K4HBr3 (P4/mmm)

K4HBr3 was modelled from Rb4HCl3 (P4/mmm; itself a randomly generated crystal) by replacing Cl by Br, then replacing Rb by K.

PBEsol: plane-wave DFT (VASP), gave the structure
PBE0@PBE: hybrid DFT (GPAW), at the PBEsol geometry
PET-OMat-S: machine-learned potential, relaxed for itself

The PBE0@PBE k-mesh misses a band edge, which was reached by a step of 0.37 eV along the PBEsol bands. The formation energy's elemental references include the Br2 molecule.

The crystal is tetragonal (P4/mmm). Its primitive cell in extended XYZ format, in Å:
8
Lattice="-4.5613 0 0 0 -4.5613 0 0 0 12.7372" pbc="T T T"
H -2.281 -2.281 6.369
Br 0 0 3.232
Br 0 0 9.505
Br -2.281 -2.281 0
K -2.281 -2.281 9.345
K 0 0 6.369
K -2.281 -2.281 3.392
K 0 0 0

Property | Method and value
Band gap (eV) | PBEsol gives 3.10, PBE0@PBE gives 5.00
Formation energy (eV/atom) | PBEsol gives −1.411, PET-OMat-S gives −1.426
Volume per atom (Å³) | PBEsol gives 33.12, PET-OMat-S gives 35.31
Bulk modulus (GPa) | PBEsol gives 15, PET-OMat-S gives 13
Harmonic-mean electron mass (m_e) | PBEsol gives 0.427
Mean electronic permittivity | PBEsol gives 2.66

In PBEsol the gap is indirect; the valence edge is mainly H s; the conduction edge is mainly Br s and K s. Local-orbital LDA in the program CP2K disagrees on the volume per atom, giving 30.50 Å³.

At 0 K, PBEsol finds it unstable, with imaginary vibration at the zone centre (down to 43i cm⁻¹).

Computing times, on virtual CPUs of a shared server
Method | k-points | One run
PBEsol (VASP) | 5×5×2 | not given
r2SCAN (Quantum ESPRESSO) | 5×5×2 | 6.3 min on 2 CPUs
PBE0@PBE (GPAW) | 3×3×1 | not given
PET-OMat-S | n/a | under 1 s on 1 CPU
One run is the wall time to compute the 8-atom cell from scratch, at fixed geometry with those k-points, plus any analysis of its bands, orbitals and charges, which differs between methods.